Relaxed crystal structures

RbK2Bi (Fm-3m), relaxed in r2SCAN+rVV10:
{"group": "Fm-3m", "cell": {"a": 8.599}, "sites": [["Bi", "4a", 0, 0, 0], ["Rb", "4b", 0.5, 0.5, 0.5], ["K", "8c", 0.25, 0.25, 0.25]]}

RbKAu2 (Fm-3m), relaxed in r2SCAN+rVV10:
{"group": "Fm-3m", "cell": {"a": 7.908}, "sites": [["K", "4a", 0, 0, 0], ["Rb", "4b", 0.5, 0.5, 0.5], ["Au", "8c", 0.25, 0.25, 0.25]]}

RbKTe2 (P63/mmc), relaxed in r2SCAN+rVV10:
{"group": "P6_3/mmc", "cell": {"a": 5.639, "c": 12.707}, "sites": [["Rb", "2a", 0, 0, 0], ["K", "2c", "1/3", "2/3", 0.25], ["Te", "4f", "1/3", "2/3", 0.6398]]}
